Relaxed point defects in Cu2ZnSiTe2Se2 (C2)

Each is one defect in a periodic cell, named by the atoms that it adds and removes. Nearby atoms may have rearranged, and its site needn't be the most stable one. Unless it was free, the lattice is the bulk crystal's, which may come from another functional.

One Se vacancy (Cu12Se11Si6Te12Zn6, charge -2), relaxed in r2SCAN:
47
Lattice="-3.8809 8.6401 -5.1669 3.8809 8.6401 5.1669 5.02 0 -10.3143" pbc="T T T"
Zn 1.548 10.123 -13.435
Cu 3.036 11.245 -12.052
Cu 2.547 5.735 -11.731
Te 0.576 7.292 -11.113
Zn 4.947 8.555 -10.353
Te 3.167 4.317 -9.703
Te 2.973 10.212 -9.693
Cu 1.079 8.598 -8.978
Se 5.587 7.162 -8.383
Se -0.793 10.05 -8.409
Se 5.658 12.939 -8.381
Si 3.715 5.851 -7.84
Si 3.767 11.707 -7.782
Se 1.896 7.191 -7.166
Se 1.886 12.94 -7.181
Cu 6.428 8.64 -6.668
Cu -0.075 11.595 -6.673
Cu -0.101 5.945 -6.497
Te 4.592 4.192 -6.069
Te 4.565 10.226 -5.875
Te -1.91 7.59 -5.669
Zn 2.47 2.785 -5.246
Zn 2.58 8.596 -5.226
Zn 2.512 14.346 -5.189
Te 6.768 7.229 -4.563
Te 0.651 10.302 -4.563
Te 0.51 4.443 -4.53
Cu 4.944 5.566 -3.921
Cu 5.034 11.611 -3.763
Cu -1.304 9.234 -3.373
Se 3.134 7.105 -3.296
Se 3.19 13.055 -3.146
Si 7.405 8.85 -2.671
Si 1.164 0.215 -2.599
Si 1.264 5.905 -2.576
Si 1.337 11.772 -2.609
Se -0.637 7.229 -2.066
Se 5.511 10.021 -1.985
Se -0.483 13.069 -1.999
Cu 3.718 8.53 -1.456
Te 1.85 4.367 -0.72
Te 1.932 10.187 -0.702
Zn 0.055 14.465 0.043
Te 4.372 7.264 0.667
Cu 2.441 5.735 1.327
Cu 2.544 11.482 1.403
Se 3.268 10.088 3.205

One Te vacancy (Cu12Se12Si6Te11Zn6, charge +2), relaxed in r2SCAN:
47
Lattice="-3.8809 8.6401 -5.1669 3.8809 8.6401 5.1669 5.02 0 -10.3143" pbc="T T T"
Se 1.681 10.119 -13.528
Cu 2.885 11.198 -11.858
Cu 2.547 5.666 -11.843
Te 0.651 7.232 -11.064
Zn 4.978 14.311 -10.296
Te 2.976 4.464 -9.629
Te 2.981 10.18 -9.609
Cu 1.436 8.26 -8.837
Si 3.393 6.622 -8.442
Se 5.615 7.22 -8.413
Se 5.672 12.877 -8.413
Se -0.614 9.808 -8.305
Si 3.759 0.162 -7.747
Si 3.803 11.705 -7.734
Se 1.888 12.861 -7.092
Se 1.877 7.036 -6.815
Cu 6.384 8.656 -6.664
Cu -0.004 11.41 -6.633
Cu -0.128 5.688 -6.548
Te 4.567 10.218 -5.827
Te -1.915 7.273 -5.73
Zn 2.465 14.344 -5.162
Zn 2.549 8.723 -5.079
Zn 2.208 2.369 -4.931
Te 0.604 4.369 -4.503
Te 6.872 7.304 -4.517
Te 0.473 10.189 -4.456
Cu -1.43 8.704 -3.659
Cu 4.956 11.57 -3.712
Cu 5.166 6.037 -3.227
Se 3.131 7.168 -3.214
Se 3.084 12.958 -3.193
Si 1.279 5.91 -2.577
Si 1.225 11.716 -2.584
Si 1.27 0.075 -2.51
Se -0.611 7.135 -2.002
Se 5.794 10.093 -1.99
Se -0.664 12.961 -1.982
Cu 3.937 8.62 -1.465
Te 2.045 4.378 -0.716
Te 2.045 10.192 -0.73
Zn 0.007 2.882 -0.058
Zn 0.043 8.646 -0.102
Te 4.351 7.306 0.698
Cu 2.475 5.726 1.376
Cu 2.575 11.46 1.401
Se 3.305 10.04 3.198

One Te vacancy (Cu12Se12Si6Te11Zn6, charge -2), loosely relaxed in r2SCAN:
47
Lattice="-3.8809 8.6401 -5.1669 3.8809 8.6401 5.1669 5.02 0 -10.3143" pbc="T T T"
Se 1.654 10.14 -13.43
Cu 2.456 5.717 -11.786
Cu 2.51 11.486 -11.612
Te 0.567 7.268 -11.04
Zn 4.939 2.819 -10.321
Zn 4.978 8.509 -10.31
Zn 4.959 14.262 -10.301
Te 2.944 4.407 -9.658
Te 2.94 10.078 -9.591
Cu 0.922 8.608 -8.891
Se 5.558 7.134 -8.365
Se -0.894 10.058 -8.393
Se 5.625 12.837 -8.367
Si 3.631 0.186 -7.743
Si 3.738 11.614 -7.732
Si 3.7 5.818 -7.621
Se 1.773 7.148 -7.189
Se 1.858 12.817 -7.05
Cu 6.341 8.563 -6.6
Cu -0.105 11.403 -6.586
Cu -0.04 5.693 -6.491
Zn 4.834 4.609 -5.767
Te -1.947 7.245 -5.779
Te 4.46 10.116 -5.819
Zn 2.435 8.478 -5.23
Zn 2.496 14.287 -5.107
Te 0.692 4.294 -4.509
Te 6.83 7.204 -4.487
Te 0.463 10.12 -4.461
Cu -1.515 8.682 -3.698
Cu 5.008 11.435 -3.71
Cu 5.043 5.661 -3.584
Se 3.105 7.065 -3.249
Se 3.113 12.874 -3.134
Si 1.171 5.848 -2.648
Si 1.238 11.628 -2.562
Si 1.262 0.141 -2.547
Se -0.67 7.146 -1.996
Se -0.681 12.874 -1.965
Se 5.755 10.065 -1.907
Cu 3.935 8.544 -1.506
Te 1.946 4.404 -0.681
Te 1.996 10.088 -0.684
Te 4.359 7.246 0.707
Cu 2.431 5.735 1.441
Cu 2.594 11.492 1.388
Se 3.217 9.992 3.214

One Te vacancy (Cu12Se12Si6Te11Zn6, charge +1, atomic moments summing to 0.7 μB), relaxed in r2SCAN:
47
Lattice="-3.8809 8.6401 -5.1669 3.8809 8.6401 5.1669 5.02 0 -10.3143" pbc="T T T"
Se 1.688 10.095 -13.521
Cu 2.898 11.195 -11.864
Cu 2.557 5.645 -11.765
Te 0.641 7.23 -11.051
Zn 4.977 14.304 -10.29
Te 3.015 4.408 -9.582
Te 2.992 10.201 -9.604
Cu 1.395 8.322 -8.849
Si 3.39 6.755 -8.662
Se 5.684 7.211 -8.382
Se 5.675 12.895 -8.387
Se -0.656 9.839 -8.301
Si 3.757 0.146 -7.735
Si 3.804 11.713 -7.732
Se 1.883 12.865 -7.086
Se 1.904 7.016 -6.884
Cu -0.107 5.714 -6.565
Cu 6.383 8.664 -6.635
Cu -0.012 11.417 -6.622
Te 4.54 10.204 -5.829
Te -1.917 7.272 -5.737
Zn 2.521 8.657 -5.169
Zn 2.484 14.338 -5.16
Zn 2.172 2.388 -4.928
Te 0.579 4.387 -4.5
Te 6.864 7.298 -4.51
Te 0.487 10.173 -4.46
Cu -1.42 8.69 -3.654
Cu 4.955 11.55 -3.723
Cu 5.15 6.05 -3.205
Se 3.113 7.174 -3.22
Se 3.1 12.954 -3.191
Si 1.27 5.91 -2.568
Si 1.244 11.707 -2.591
Si 1.255 0.084 -2.513
Se -0.611 7.136 -1.979
Se 5.788 10.083 -1.985
Se -0.643 12.955 -1.99
Cu 3.936 8.61 -1.461
Te 2.047 4.38 -0.711
Te 2.041 10.188 -0.727
Zn -0.007 2.882 -0.051
Zn 0.063 8.612 -0.03
Te 4.366 7.293 0.696
Cu 2.481 5.724 1.38
Cu 2.563 11.466 1.408
Se 3.294 10.039 3.202

One Te vacancy (Cu12Se12Si6Te11Zn6, charge -1, atomic moments summing to 0.6 μB), loosely relaxed in r2SCAN:
47
Lattice="-3.8809 8.6401 -5.1669 3.8809 8.6401 5.1669 5.02 0 -10.3143" pbc="T T T"
Se 1.63 10.077 -13.452
Cu 2.459 5.724 -11.783
Cu 2.5 11.455 -11.676
Te 0.561 7.25 -11.012
Zn 4.94 2.8 -10.329
Zn 4.959 8.551 -10.343
Zn 5.005 14.245 -10.297
Te 2.95 4.405 -9.631
Te 2.9 10.117 -9.595
Cu 0.961 8.582 -8.85
Se 5.57 7.163 -8.377
Se -0.87 10.03 -8.385
Se 5.638 12.833 -8.349
Si 3.749 5.851 -7.666
Si 3.737 11.632 -7.729
Se 1.826 7.114 -7.146
Se 1.834 12.82 -7.079
Cu 6.338 8.589 -6.603
Cu -0.118 11.4 -6.592
Cu -0.033 5.684 -6.488
Zn 4.787 4.6 -5.784
Te -1.932 7.237 -5.784
Te 4.459 10.132 -5.817
Zn 2.439 8.506 -5.198
Zn 2.459 14.285 -5.116
Te 0.715 4.285 -4.51
Te 6.861 7.203 -4.522
Te 0.446 10.121 -4.468
Cu -1.507 8.663 -3.7
Cu 4.99 11.446 -3.697
Cu 5.039 5.718 -3.574
Se 3.093 7.085 -3.231
Se 3.087 12.882 -3.139
Si 1.168 5.836 -2.639
Si 7.488 8.782 -2.551
Si 1.224 11.614 -2.567
Si 1.265 0.136 -2.545
Se -0.669 7.142 -1.988
Se -0.685 12.88 -1.969
Se 5.759 10.059 -1.906
Cu 3.929 8.561 -1.49
Te 1.942 4.395 -0.67
Te 1.993 10.101 -0.68
Te 4.348 7.257 0.709
Cu 2.438 5.737 1.439
Cu 2.609 11.499 1.387
Se 3.223 9.995 3.206

One Cu vacancy (Cu11Se12Si6Te12Zn6, charge -1), loosely relaxed in r2SCAN:
47
Lattice="-3.8809 8.6401 -5.1669 3.8809 8.6401 5.1669 5.02 0 -10.3143" pbc="T T T"
Se 1.767 9.976 -13.533
Cu 2.584 5.785 -11.772
Cu 2.514 11.472 -11.805
Te 0.635 7.291 -11.03
Zn 5.026 2.766 -10.276
Te 3.022 4.423 -9.663
Te 3.031 10.158 -9.665
Cu 1.139 8.609 -8.906
Se 5.63 7.163 -8.352
Se -0.751 10.032 -8.359
Se 5.645 12.931 -8.341
Si 3.764 0.198 -7.755
Si 3.776 11.672 -7.754
Si 3.756 5.921 -7.741
Se 1.883 7.159 -7.123
Se 1.89 12.886 -7.126
Cu -0.072 5.79 -6.559
Cu 6.393 8.619 -6.574
Cu 0.054 11.413 -6.526
Te 4.527 4.397 -5.854
Te -1.852 7.417 -5.766
Te 4.492 10.164 -5.833
Zn 2.509 2.798 -5.16
Zn 2.516 14.333 -5.166
Zn 2.448 8.593 -5.122
Te 0.519 4.406 -4.486
Te 6.895 7.278 -4.466
Te 0.414 10.107 -4.384
Cu 5.02 5.715 -3.723
Cu 5.01 11.522 -3.739
Se 3.135 7.128 -3.181
Se 3.13 12.949 -3.175
Si 1.266 0.129 -2.571
Si 1.258 11.678 -2.612
Si 1.252 5.893 -2.546
Se -0.575 7.175 -2.069
Se 5.75 10.05 -1.974
Se -0.6 12.935 -1.962
Cu 3.869 8.618 -1.438
Te 2.026 4.358 -0.671
Te 1.999 10.181 -0.685
Zn 0.004 8.513 -0.073
Zn 0.067 14.38 -0.023
Te 4.379 7.281 0.674
Cu 2.492 5.728 1.429
Cu 2.508 11.504 1.426
Se 3.264 10.033 3.18

One Si vacancy (Cu12Se12Si5Te12Zn6, charge -4), loosely relaxed in r2SCAN:
47
Lattice="-3.8809 8.6401 -5.1669 3.8809 8.6401 5.1669 5.02 0 -10.3143" pbc="T T T"
Se 1.803 9.995 -13.462
Cu 2.546 11.495 -11.831
Cu 2.422 5.755 -11.653
Te 0.572 7.352 -11.081
Zn 4.901 8.558 -10.329
Zn 4.877 14.405 -10.304
Zn 5.139 2.695 -10.125
Te 3.056 4.354 -9.636
Te 2.935 10.185 -9.636
Cu 1.077 8.526 -8.934
Se 5.601 7.166 -8.36
Se -0.772 10.054 -8.372
Se 5.631 12.93 -8.337
Si 3.766 5.864 -7.736
Si 3.765 11.674 -7.736
Se 1.931 7.166 -7.113
Se 1.899 12.929 -7.135
Cu 0.009 5.765 -6.589
Cu 0.017 11.5 -6.599
Cu 6.45 8.524 -6.538
Te 4.478 4.355 -5.839
Te -1.881 7.299 -5.846
Te 4.597 10.186 -5.837
Zn 2.395 2.697 -5.349
Zn 2.656 14.402 -5.168
Zn 2.632 8.558 -5.143
Te 0.509 4.42 -4.472
Te 0.597 10.144 -4.508
Te 6.959 7.352 -4.391
Cu 5.11 5.754 -3.819
Cu -1.36 8.693 -3.743
Cu 4.991 11.497 -3.641
Se 3.168 7.144 -3.16
Se 3.101 12.936 -3.178
Si 1.256 0.169 -2.579
Si 1.256 5.942 -2.579
Si 1.256 11.675 -2.578
Se -0.656 7.143 -1.998
Se 5.73 9.995 -2.009
Se -0.588 12.938 -1.98
Cu 3.873 8.693 -1.415
Te 2.003 4.42 -0.685
Te 1.916 10.145 -0.649
Te 4.393 7.298 0.689
Cu 2.503 5.765 1.431
Cu 2.494 11.5 1.443
Se 3.282 10.052 3.214

One Si vacancy (Cu12Se12Si5Te12Zn6, charge -3, atomic moments summing to 0.8 μB), loosely relaxed in r2SCAN:
47
Lattice="-3.8809 8.6401 -5.1669 3.8809 8.6401 5.1669 5.02 0 -10.3143" pbc="T T T"
Se 1.778 10.011 -13.461
Cu 2.552 11.498 -11.831
Cu 2.421 5.767 -11.656
Te 0.565 7.353 -11.098
Zn 4.93 8.548 -10.324
Zn 4.897 14.396 -10.292
Zn 5.114 2.695 -10.15
Te 3.039 4.357 -9.634
Te 2.952 10.178 -9.643
Cu 1.084 8.532 -8.939
Se -0.771 10.045 -8.367
Se 5.61 7.159 -8.347
Se 5.634 12.925 -8.328
Si 3.766 5.87 -7.736
Si 3.766 11.662 -7.736
Se 1.921 7.159 -7.124
Se 1.898 12.925 -7.144
Cu 0.005 5.762 -6.581
Cu 0.021 11.5 -6.604
Cu 6.447 8.531 -6.532
Te 4.493 4.357 -5.839
Te -1.872 7.303 -5.836
Te 4.58 10.178 -5.829
Zn 2.419 2.695 -5.323
Zn 2.635 14.396 -5.18
Zn 2.602 8.548 -5.148
Te 0.511 4.407 -4.476
Te 0.582 10.149 -4.503
Te 6.969 7.354 -4.374
Cu 5.112 5.767 -3.817
Cu -1.379 8.708 -3.731
Cu 4.982 11.499 -3.641
Se 3.163 7.148 -3.159
Se 3.103 12.945 -3.181
Si 1.256 0.157 -2.579
Si 1.256 5.925 -2.579
Si 1.256 11.68 -2.579
Se -0.651 7.148 -2
Se 5.752 10.011 -2.011
Se -0.591 12.946 -1.976
Cu 3.891 8.707 -1.425
Te 2 4.407 -0.682
Te 1.93 10.149 -0.655
Te 4.383 7.302 0.679
Cu 2.507 5.762 1.424
Cu 2.49 11.5 1.448
Se 3.282 10.044 3.209

One interstitial Se atom (Cu12Se13Si6Te12Zn6, charge -2), loosely relaxed in r2SCAN:
49
Lattice="-3.8809 8.6401 -5.1669 3.8809 8.6401 5.1669 5.02 0 -10.3143" pbc="T T T"
Se 1.777 9.87 -13.441
Si -0.085 8.63 -12.793
Cu 2.305 11.472 -11.757
Cu 2.59 5.673 -11.738
Te 0.651 7.1 -10.825
Zn 4.918 14.268 -10.35
Zn 5.004 8.55 -10.236
Te 3.728 4.287 -9.938
Te 3.009 10.209 -9.662
Cu 1.159 8.667 -8.829
Se -0.808 10.004 -8.42
Se 5.642 12.946 -8.383
Se 5.511 7.178 -8.285
Se 1.255 5.095 -8.097
Si 3.419 5.898 -7.785
Si 3.806 11.682 -7.734
Se 1.894 12.888 -7.241
Se 2.17 7.788 -6.83
Cu 0.158 11.326 -6.667
Cu 6.305 8.68 -6.598
Cu 0.418 6.287 -6.26
Te -1.93 7.121 -5.974
Te 4.372 4.442 -5.868
Te 4.682 10.424 -5.693
Zn 2.442 2.833 -5.186
Zn 2.354 14.229 -5.162
Zn 2.658 8.976 -4.821
Te 0.489 4.494 -4.454
Te 6.882 7.289 -4.485
Te 0.267 10.026 -4.478
Cu 4.977 5.761 -3.794
Cu -1.513 8.366 -3.81
Cu 5.784 11.596 -3.717
Se 2.618 12.615 -3.39
Se 3.145 7.198 -3.132
Si 1.244 0.073 -2.664
Si 0.836 11.62 -2.602
Si 1.295 5.913 -2.524
Se -0.575 7.168 -1.953
Se 5.832 9.997 -1.984
Se -0.916 12.96 -1.976
Cu 3.845 8.746 -1.435
Te 2.286 4.391 -0.735
Te 1.875 10.206 -0.7
Zn 0.427 2.536 -0.135
Te 4.295 7.286 0.605
Cu 2.342 5.812 1.386
Cu 2.516 11.51 1.403
Se 3.304 9.978 3.123

One interstitial Se atom (Cu12Se13Si6Te12Zn6, charge -1, atomic moments summing to 0.7 μB), relaxed in r2SCAN:
49
Lattice="-3.8809 8.6401 -5.1669 3.8809 8.6401 5.1669 5.02 0 -10.3143" pbc="T T T"
Se 1.793 9.853 -13.437
Si -0.084 8.623 -12.813
Cu 2.578 5.714 -11.783
Cu 2.327 11.458 -11.76
Te 0.64 7.121 -10.849
Zn 4.925 14.254 -10.363
Zn 5.007 8.555 -10.255
Te 3.684 4.339 -9.958
Te 3.009 10.205 -9.655
Cu 1.133 8.678 -8.857
Se -0.817 10.017 -8.409
Se 5.629 12.94 -8.382
Se 5.539 7.183 -8.292
Se 1.404 5.074 -8.077
Si 3.514 5.939 -7.73
Si 3.782 11.693 -7.736
Se 1.875 12.892 -7.201
Se 2.16 7.777 -6.863
Cu 6.309 8.672 -6.584
Cu 0.09 11.389 -6.65
Cu 0.434 6.28 -6.257
Te -1.93 7.134 -5.973
Te 4.409 4.435 -5.847
Te 4.635 10.388 -5.71
Zn 2.457 2.835 -5.182
Zn 2.361 14.233 -5.151
Zn 2.628 8.915 -4.805
Te 0.477 4.467 -4.463
Te 6.884 7.274 -4.487
Te 0.313 10.078 -4.484
Cu 4.998 5.743 -3.771
Cu -1.459 8.402 -3.839
Cu 5.749 11.574 -3.765
Se 2.652 12.739 -3.274
Se 3.149 7.162 -3.122
Si 0.879 11.64 -2.594
Si 1.275 5.903 -2.54
Se -0.578 7.18 -1.979
Se 5.849 9.991 -1.982
Se -0.905 12.946 -1.983
Cu 3.852 8.742 -1.452
Te 2.16 4.364 -0.711
Te 1.886 10.196 -0.709
Zn 0.315 2.45 -0.094
Te 4.293 7.29 0.588
Cu 2.37 5.799 1.382
Cu 2.49 11.503 1.396
Si 5.12 8.709 2.494
Se 3.28 9.962 3.104

One interstitial Te atom (Cu12Se12Si6Te13Zn6, charge -2), loosely relaxed in r2SCAN:
49
Lattice="-3.8809 8.6401 -5.1669 3.8809 8.6401 5.1669 5.02 0 -10.3143" pbc="T T T"
Se 1.805 10 -13.511
Cu 2.533 5.751 -11.937
Cu 2.625 11.365 -11.746
Te 0.704 7.332 -10.995
Zn 4.724 14.338 -10.376
Te 3.172 4.051 -10.17
Te 3.062 10.074 -9.63
Cu 0.988 8.851 -8.91
Se -0.915 10.237 -8.456
Se 5.561 12.959 -8.508
Se 5.891 7.152 -8.35
Te 2.115 5.731 -8.192
Si 3.79 11.653 -7.777
Si 3.765 0.189 -7.73
Se 1.957 12.879 -7.083
Si 4.134 6.46 -6.966
Se 0.966 7.859 -6.759
Cu -0.386 5.834 -6.569
Cu 6.491 8.715 -6.617
Cu 0.058 11.449 -6.588
Te 4.466 10.133 -5.914
Te -2.25 7.355 -5.81
Te 4.717 4.29 -5.743
Zn 3 7.985 -5.551
Zn 2.471 3.002 -5.282
Zn 2.624 14.301 -5.156
Te 0.455 4.528 -4.55
Te 0.596 10.124 -4.485
Te 6.749 7.368 -4.433
Cu 5.012 11.517 -3.864
Cu -1.318 8.63 -3.77
Cu 5.007 5.659 -3.618
Se 3.146 7.148 -3.184
Se 3.037 12.875 -3.156
Si 1.237 0.174 -2.693
Si 1.262 5.934 -2.599
Si 1.135 11.646 -2.623
Se -0.588 7.19 -1.981
Se 5.788 10.151 -2.026
Se -0.696 12.924 -2.025
Cu 3.92 8.718 -1.495
Te 2.091 4.4 -0.736
Te 1.979 10.174 -0.703
Zn 0.235 2.642 -0.086
Zn 0.072 8.502 0.061
Te 4.489 7.291 0.551
Cu 2.67 5.722 1.329
Cu 2.496 11.573 1.353
Se 3.303 10.084 3.061

One interstitial Te atom (Cu12Se12Si6Te13Zn6, charge -1, atomic moments summing to 0.7 μB), loosely relaxed in r2SCAN:
49
Lattice="-3.8809 8.6401 -5.1669 3.8809 8.6401 5.1669 5.02 0 -10.3143" pbc="T T T"
Se 1.801 10.013 -13.523
Cu 2.495 5.767 -11.959
Cu 2.616 11.371 -11.743
Te 0.636 7.327 -11.075
Zn 4.777 14.326 -10.383
Te 3.162 4.091 -10.161
Te 3.064 10.065 -9.632
Cu 0.953 8.823 -9.019
Se 5.564 12.935 -8.513
Se -0.907 10.223 -8.438
Te 2.105 5.86 -8.269
Se 5.854 7.124 -8.324
Si 3.748 0.212 -7.783
Si 3.786 11.65 -7.776
Se 1.939 12.86 -7.103
Si 4.118 6.476 -6.893
Se 0.98 7.917 -6.814
Cu -0.242 5.848 -6.603
Cu 6.494 8.698 -6.626
Cu 0.058 11.434 -6.555
Te 4.507 10.156 -5.891
Te 4.662 4.267 -5.752
Te -2.174 7.325 -5.804
Zn 2.969 8.059 -5.488
Zn 2.441 2.956 -5.254
Zn 2.57 14.285 -5.182
Te 0.46 4.521 -4.535
Te 6.78 7.349 -4.464
Te 0.609 10.116 -4.457
Cu 5.033 11.585 -3.835
Cu -1.324 8.632 -3.742
Cu 5.026 5.656 -3.648
Se 3.158 7.134 -3.17
Se 3.029 12.892 -3.159
Si 1.249 0.159 -2.676
Si 1.27 5.928 -2.581
Si 1.146 11.635 -2.593
Se -0.592 7.174 -1.961
Se 5.771 10.147 -2.035
Se -0.691 12.913 -2.018
Cu 3.92 8.7 -1.485
Te 2.089 4.396 -0.719
Te 1.987 10.156 -0.69
Zn 0.235 2.646 -0.097
Zn 0.073 8.485 0.079
Te 4.471 7.287 0.575
Cu 2.652 5.718 1.352
Cu 2.504 11.557 1.354
Se 3.313 10.067 3.069

One interstitial Si atom (Cu12Se12Si7Te12Zn6, charge +4), loosely relaxed in r2SCAN:
49
Lattice="-3.8809 8.6401 -5.1669 3.8809 8.6401 5.1669 5.02 0 -10.3143" pbc="T T T"
Se 1.854 10.1 -13.517
Cu 2.711 5.495 -11.79
Cu 2.555 11.621 -11.775
Te 0.615 7.148 -11.129
Zn 5.016 8.583 -10.318
Te 2.962 10.173 -9.717
Te 3.006 4.339 -9.57
Cu 0.978 8.647 -9.034
Se 5.655 7.145 -8.401
Se -0.923 10.076 -8.34
Se 5.547 12.916 -8.349
Si 3.927 0.135 -7.963
Si 3.75 5.967 -7.766
Si 3.712 11.604 -7.745
Se 1.886 7.229 -7.214
Se 1.861 12.9 -7.217
Cu 6.385 8.605 -6.668
Cu 0.046 5.838 -6.616
Cu 0.092 11.504 -6.5
Te 4.5 10.103 -5.856
Te 4.573 4.523 -5.842
Te -1.859 7.279 -5.75
Si 2.518 0.035 -5.154
Zn 2.508 3.181 -5.16
Zn 2.509 8.524 -5.158
Zn 2.509 13.989 -5.157
Te 6.877 7.28 -4.569
Te 0.445 4.524 -4.477
Te 0.518 10.103 -4.458
Cu 4.93 11.502 -3.811
Cu 4.975 5.836 -3.704
Cu -1.368 8.602 -3.65
Se 3.132 7.223 -3.107
Se 3.157 12.898 -3.099
Si 1.266 5.965 -2.552
Si 1.305 11.604 -2.57
Si 1.093 0.138 -2.352
Se 5.941 10.066 -1.97
Se -0.529 12.92 -1.97
Se -0.639 7.141 -1.918
Cu 4.028 8.644 -1.296
Te 2.014 4.341 -0.747
Te 2.052 10.172 -0.598
Zn 0.001 2.81 0
Zn -0.001 14.332 -0.001
Te 4.409 7.154 0.808
Cu 2.309 5.501 1.471
Cu 2.466 11.62 1.458
Se 3.165 10.102 3.201

Se in place of one Cu atom (Cu11Se13Si6Te12Zn6, charge +1), loosely relaxed in r2SCAN:
48
Lattice="-3.8809 8.6401 -5.1669 3.8809 8.6401 5.1669 5.02 0 -10.3143" pbc="T T T"
Se 1.5 10.346 -13.557
Cu 2.523 5.756 -11.791
Cu 2.527 11.575 -11.696
Te 0.672 7.331 -11.069
Zn 5.106 8.626 -10.13
Te 2.956 4.418 -9.672
Te 3.024 10.17 -9.636
Cu 1.128 8.627 -8.928
Se -0.782 10.014 -8.428
Se 5.63 12.922 -8.361
Se 5.665 7.109 -8.268
Si 3.73 0.201 -7.792
Si 3.76 5.882 -7.745
Si 3.773 11.661 -7.739
Se 1.861 7.117 -7.202
Se 1.871 12.85 -7.09
Cu -0.086 5.767 -6.631
Cu 0.001 11.398 -6.638
Cu 6.367 8.596 -6.525
Te -1.879 7.399 -5.907
Te 4.479 4.423 -5.797
Te 4.473 10.146 -5.817
Zn 2.49 2.784 -5.219
Zn 2.559 8.409 -5.244
Zn 2.535 14.356 -5.202
Te 0.491 4.392 -4.546
Te 6.911 7.249 -4.464
Te 0.518 10.107 -4.453
Cu 5.052 5.694 -3.67
Cu 4.987 11.504 -3.735
Se 3.178 7.142 -3.211
Se 3.107 12.925 -3.222
Se -1.203 8.914 -2.881
Si 1.231 0.104 -2.675
Si 1.416 5.773 -2.649
Si 1.255 11.719 -2.543
Se 5.724 10.031 -2.001
Se -0.616 12.946 -1.983
Se -0.357 6.898 -1.659
Cu 3.865 8.622 -1.461
Te 2.04 4.312 -0.687
Te 2.026 10.179 -0.69
Zn -0.108 2.843 -0.229
Zn 0.08 14.382 -0.038
Te 4.367 7.248 0.591
Cu 2.504 5.715 1.394
Cu 2.488 11.517 1.42
Se 3.21 9.978 3.094

Te in place of one Cu atom (Cu11Se12Si6Te13Zn6, charge +3), loosely relaxed in r2SCAN:
48
Lattice="-3.8809 8.6401 -5.1669 3.8809 8.6401 5.1669 5.02 0 -10.3143" pbc="T T T"
Cu 2.508 5.734 -11.837
Cu 2.587 11.334 -11.8
Te 0.71 7.383 -11.116
Zn 5.097 8.545 -10.184
Te 2.889 4.461 -9.681
Te 3.016 10.109 -9.586
Cu 1.116 8.564 -8.892
Se 5.071 1.893 -8.47
Se -0.739 9.99 -8.373
Se 5.653 12.891 -8.374
Se 5.703 7.103 -8.295
Si 3.816 5.855 -7.76
Si 3.787 11.665 -7.725
Se 1.945 7.106 -7.166
Se 1.923 12.909 -7.088
Cu 0.038 5.744 -6.577
Cu 6.338 8.606 -6.553
Cu 0.087 11.42 -6.628
Te -1.851 7.301 -5.861
Te 4.593 4.366 -5.797
Te 4.488 10.164 -5.783
Zn 2.543 2.776 -5.16
Zn 2.605 8.403 -5.202
Zn 2.586 14.372 -5.185
Te 0.555 4.368 -4.496
Te 6.912 7.288 -4.489
Te 0.605 10.144 -4.519
Cu 5.102 5.685 -3.7
Cu 4.946 11.52 -3.685
Se 3.231 7.103 -3.209
Se 3.105 12.977 -3.177
Te -1.649 9.053 -2.981
Si 1.253 0.142 -2.609
Si 1.439 5.791 -2.615
Si 7.463 8.865 -2.594
Si 1.268 11.703 -2.556
Se -0.623 12.902 -1.984
Se 5.628 10.058 -1.913
Se -0.383 6.914 -1.748
Cu 3.81 8.579 -1.421
Te 2.098 4.314 -0.678
Te 1.977 10.165 -0.694
Zn -0.163 3.045 -0.441
Zn 0.035 14.327 -0.003
Te 4.43 7.254 0.661
Cu 2.546 5.713 1.411
Cu 2.524 11.501 1.385
Se 3.195 9.975 3.098

Te in place of one Cu atom (Cu11Se12Si6Te13Zn6, charge +1), loosely relaxed in r2SCAN:
48
Lattice="-3.8809 8.6401 -5.1669 3.8809 8.6401 5.1669 5.02 0 -10.3143" pbc="T T T"
Se 1.476 10.32 -13.596
Cu 2.513 5.941 -11.795
Cu 2.509 11.578 -11.767
Te 0.591 7.4 -11.019
Zn 5.121 8.705 -10.096
Te 2.924 4.462 -9.684
Te 3.049 10.244 -9.643
Cu 1.165 8.696 -8.909
Se -0.774 10.059 -8.468
Se 5.691 7.129 -8.263
Se 5.646 12.992 -8.341
Si 3.663 0.254 -7.813
Si 3.762 5.923 -7.754
Si 3.793 11.7 -7.727
Se 1.874 7.164 -7.196
Se 1.875 12.852 -7.107
Cu -0.075 5.801 -6.657
Cu 0.103 11.28 -6.586
Cu 6.381 8.63 -6.53
Te -1.865 7.449 -5.96
Te 4.483 4.429 -5.835
Te 4.483 10.158 -5.834
Zn 2.48 2.823 -5.257
Zn 2.495 8.504 -5.216
Zn 2.488 14.288 -5.194
Te 0.492 4.416 -4.574
Te 6.944 7.266 -4.481
Te 0.44 10.014 -4.384
Cu 4.971 11.53 -3.755
Cu 5.098 5.693 -3.706
Se 3.223 7.13 -3.259
Se 3.08 12.922 -3.215
Si 1.243 0.145 -2.725
Si 1.542 5.685 -2.674
Te -1.631 8.306 -2.603
Si 1.221 11.672 -2.593
Se 5.665 10.049 -2.003
Se -0.61 12.951 -1.989
Cu 3.816 8.601 -1.483
Se -0.086 6.662 -1.397
Te 2.152 4.221 -0.686
Te 2.028 10.206 -0.695
Zn -0.1 2.89 -0.256
Zn 0.126 14.402 -0.067
Te 4.375 7.258 0.563
Cu 2.517 5.706 1.372
Cu 2.477 11.564 1.411
Se 3.216 10.009 3.065
